Relaxed structures from a DFT study of an adlayer of CH2CHCH2 on Pt(111)

They can include metastable forms and reference structures, such as a clean host or a free molecule. Learned potentials proposed many of the starting structures, and made any amorphous part.

A slab (C27H45Pt76), relaxed in rev-vdW-DF2 with the first 38 atoms held:
148
Lattice="12.1874 0 0 -6.0937 10.5546 0 0 0 25" pbc="T T F"
Pt 0 0 6
Pt 4.811 0.555 6
Pt 9.622 1.111 6
Pt 2.245 1.667 6
Pt 7.056 2.222 6
Pt -0.321 2.777 6
Pt 4.49 3.333 6
Pt 9.301 3.889 6
Pt 1.924 4.444 6
Pt 6.735 5 6
Pt -0.641 5.555 6
Pt 4.169 6.111 6
Pt -3.207 6.666 6
Pt 1.604 7.222 6
Pt 6.414 7.777 6
Pt -0.962 8.333 6
Pt 3.849 8.888 6
Pt -3.528 9.444 6
Pt 1.283 9.999 6
Pt 3.207 0.37 8.283
Pt 8.018 0.926 8.283
Pt 0.641 1.481 8.283
Pt 5.452 2.037 8.283
Pt 10.263 2.592 8.283
Pt 2.886 3.148 8.283
Pt 7.697 3.703 8.283
Pt 0.321 4.259 8.283
Pt 5.132 4.814 8.283
Pt -2.245 5.37 8.283
Pt 2.566 5.925 8.283
Pt 7.377 6.481 8.283
Pt 0 7.036 8.283
Pt 4.811 7.592 8.283
Pt -2.566 8.147 8.283
Pt 2.245 8.703 8.283
Pt -5.132 9.258 8.283
Pt -0.321 9.814 8.283
Pt 4.49 10.369 8.283
Pt 6.106 3.503 10.518
Pt 3.5 4.564 10.518
Pt 8.349 5.114 10.549
Pt 5.808 6.317 10.493
Pt -1.577 6.832 10.525
Pt 3.179 7.429 10.48
Pt -4.153 7.986 10.549
Pt 0.621 8.533 10.506
Pt 5.451 9.12 10.506
Pt 1.621 0.158 10.605
Pt 6.37 0.758 10.576
Pt 3.848 1.815 10.579
Pt 1.236 2.962 10.606
Pt 0.953 5.693 10.605
Pt 2.9 10.23 10.567
Pt 11.218 1.324 10.677
Pt 8.688 2.406 10.662
Pt -1.292 4.042 10.696
Pt -1.934 9.628 10.674
Pt 4.147 6.105 12.62
Pt -3.227 6.59 12.677
Pt 1.243 10.049 12.749
Pt 2.24 1.684 12.777
Pt 4.555 3.293 12.85
Pt 6.7 5.049 12.826
Pt 1.635 7.252 12.787
Pt 6.379 7.817 12.814
Pt 3.825 8.876 12.809
Pt 0.034 0.006 12.894
Pt 7.054 2.222 12.894
Pt -0.898 8.305 12.899
Pt 2.054 4.473 13.042
Pt -0.642 5.544 12.963
Pt 9.567 1.079 13.091
Pt 4.636 0.469 13.231
Pt -0.2 2.816 13.193
Pt 9.381 3.913 13.209
Pt -3.496 9.227 13.224
C 5.415 3.567 14.791
C 5.912 4.961 14.774
C -0.188 7.632 14.825
C 1.275 7.646 14.796
C 4.298 8.271 14.754
C 5.762 8.426 14.768
C 6.424 2.497 14.864
H 5.103 5.68 14.932
C -0.752 6.275 14.915
H 3.955 7.25 14.92
C 6.111 9.864 14.858
H -3.91 7.359 14.956
C 2.266 4.372 15.139
H 1.736 8.584 15.095
C 9.234 1.05 15.171
H 6.014 1.556 15.191
H 8.819 5.569 15.196
H -1.786 6.27 15.235
C -3.4 8.301 15.217
H 3.022 0.145 15.262
C 3.958 0.718 15.251
H -0.272 1.413 15.258
H 8.909 2.087 15.266
C -0.278 2.491 15.311
H 2.378 3.3 15.322
H 7.997 4.027 15.26
C 8.974 4.487 15.263
H 1.215 4.636 15.287
H 1.709 6.797 15.322
H -2.335 8.113 15.29
H -5.112 10.13 15.282
H 7.265 0.091 15.433
H 3.696 1.777 15.353
H -1.286 2.892 15.375
H 4.511 3.405 15.384
H 6.317 7.698 15.379
H -0.644 8.417 15.442
H 3.75 8.977 15.389
H 5.301 10.398 15.358
H 7.292 2.712 15.488
H 6.737 5.205 15.458
H -0.169 5.582 15.537
H 10.205 0.965 15.665
C 8.269 0.175 15.857
H 3.156 6.217 16.029
C 3.059 5.136 16.128
C 4.81 0.27 16.366
H -0.962 9.782 16.355
C 0.45 2.879 16.527
C 9.604 4.133 16.549
C -3.875 8.727 16.559
H -4.935 8.919 16.726
H 9.623 3.075 16.83
H 0.318 3.894 16.913
H 1.243 0.954 17.012
C 2.446 10.104 17.015
C 1.094 1.994 17.313
C 3.547 4.61 17.263
H -2.254 6.09 17.342
C 5.17 1.01 17.427
H 4.904 2.065 17.51
H 3.453 3.547 17.489
C -2.211 5.011 17.497
H 1.689 9.517 17.539
H 3.433 10.171 17.485
H -2.04 8.472 17.632
C -3.104 8.711 17.66
H 4.031 5.24 18.012
H 5.757 0.583 18.242
H 1.489 2.285 18.287
H -1.892 4.665 18.482
H -3.531 8.912 18.645

A slab (C27H45Pt76), relaxed in rev-vdW-DF2 with the first 38 atoms held:
148
Lattice="12.1874 0 0 -6.0937 10.5546 0 0 0 25" pbc="T T F"
Pt 0 0 6
Pt 4.811 0.555 6
Pt 9.622 1.111 6
Pt 2.245 1.667 6
Pt 7.056 2.222 6
Pt -0.321 2.777 6
Pt 4.49 3.333 6
Pt 9.301 3.889 6
Pt 1.924 4.444 6
Pt 6.735 5 6
Pt -0.641 5.555 6
Pt 4.169 6.111 6
Pt -3.207 6.666 6
Pt 1.604 7.222 6
Pt 6.414 7.777 6
Pt -0.962 8.333 6
Pt 3.849 8.888 6
Pt -3.528 9.444 6
Pt 1.283 9.999 6
Pt 3.207 0.37 8.283
Pt 8.018 0.926 8.283
Pt 0.641 1.481 8.283
Pt 5.452 2.037 8.283
Pt 10.263 2.592 8.283
Pt 2.886 3.148 8.283
Pt 7.697 3.703 8.283
Pt 0.321 4.259 8.283
Pt 5.132 4.814 8.283
Pt -2.245 5.37 8.283
Pt 2.566 5.925 8.283
Pt 7.377 6.481 8.283
Pt 0 7.036 8.283
Pt 4.811 7.592 8.283
Pt -2.566 8.147 8.283
Pt 2.245 8.703 8.283
Pt -5.132 9.258 8.283
Pt -0.321 9.814 8.283
Pt 4.49 10.369 8.283
Pt 6.104 3.507 10.522
Pt 3.498 4.547 10.531
Pt 8.36 5.107 10.527
Pt 5.798 6.326 10.48
Pt -1.564 6.817 10.5
Pt 3.184 7.427 10.465
Pt -4.167 7.991 10.546
Pt 0.62 8.538 10.488
Pt 5.459 9.134 10.507
Pt 6.377 0.78 10.56
Pt 3.835 1.822 10.648
Pt 0.97 5.672 10.588
Pt 2.921 10.237 10.551
Pt 1.62 0.178 10.659
Pt 11.242 1.325 10.703
Pt 8.703 2.404 10.669
Pt 1.266 2.936 10.697
Pt -1.264 4.024 10.676
Pt -1.943 9.625 10.655
Pt 4.132 6.101 12.61
Pt -3.192 6.58 12.642
Pt 1.623 7.266 12.743
Pt 1.269 10.057 12.704
Pt 6.726 5.096 12.774
Pt 6.336 7.825 12.825
Pt 3.8 8.869 12.794
Pt 7.082 2.254 12.922
Pt 4.59 3.37 12.909
Pt -0.609 5.516 12.929
Pt -0.914 8.249 12.87
Pt 2.246 1.647 12.983
Pt 6.093 10.546 12.956
Pt 4.751 0.478 13.059
Pt 9.579 1.077 13.115
Pt 2.02 4.516 13.113
Pt 9.402 3.903 13.164
Pt -3.532 9.192 13.168
Pt -0.213 2.801 13.272
C 6.001 5.123 14.735
C 1.258 7.821 14.716
C 4.173 8.18 14.738
C 5.549 3.719 14.825
C -0.181 7.589 14.814
C 5.628 8.362 14.786
C 6.556 2.638 14.908
H 5.151 5.799 14.87
C -0.548 6.168 14.902
H 3.831 7.154 14.904
H 1.563 8.845 14.919
C 5.958 9.796 14.9
C 2.518 1.249 15.015
H -4.222 7.396 14.972
C 3.951 1.145 15.133
H 7.977 4.3 15.092
H -3.179 5.694 15.069
C -1.397 10.509 15.13
C 9.259 1.062 15.198
C 2.371 4.441 15.225
C 9.005 4.605 15.168
H -2.502 7.751 15.153
C -3.499 8.191 15.175
H -1.938 9.584 15.203
H 2.018 0.319 15.253
H 6.17 1.724 15.345
H 8.929 2.098 15.271
H 3.186 3.73 15.261
H 0.226 5.538 15.338
H 1.892 7.121 15.262
H -0.209 1.456 15.442
C -0.374 2.53 15.389
H -1.429 2.785 15.374
H 1.441 3.9 15.38
H 6.809 5.449 15.407
H -1.499 5.992 15.383
H 6.182 7.652 15.417
H 3.604 8.873 15.37
H -5.307 10.008 15.42
H 5.129 10.335 15.355
H 7.31 0.138 15.48
H 4.446 2.036 15.474
H 7.449 2.893 15.473
H 4.718 3.617 15.531
H -0.723 8.272 15.477
H 2.107 2.094 15.563
H -0.409 10.499 15.586
H 10.227 0.988 15.693
C 8.306 0.209 15.911
C 2.506 5.422 16.317
C 9.457 4.216 16.519
C -3.767 8.751 16.519
C 0.185 3.145 16.606
H 1.589 5.924 16.642
H 9.418 3.159 16.802
H -0.022 4.201 16.79
H -4.813 8.882 16.809
H 4.547 5.151 16.932
C 3.582 5.63 17.1
C 2.471 10.139 17.072
H -2.44 6.171 17.337
H -1.782 8.834 17.33
H 0.926 1.361 17.516
C -2.451 5.091 17.502
C -2.854 8.98 17.483
H 3.459 10.188 17.539
C 0.738 2.434 17.608
H 1.702 9.566 17.596
H 3.513 6.294 17.964
H -2.259 4.744 18.518
H -3.164 9.302 18.478
H 1.006 2.907 18.555
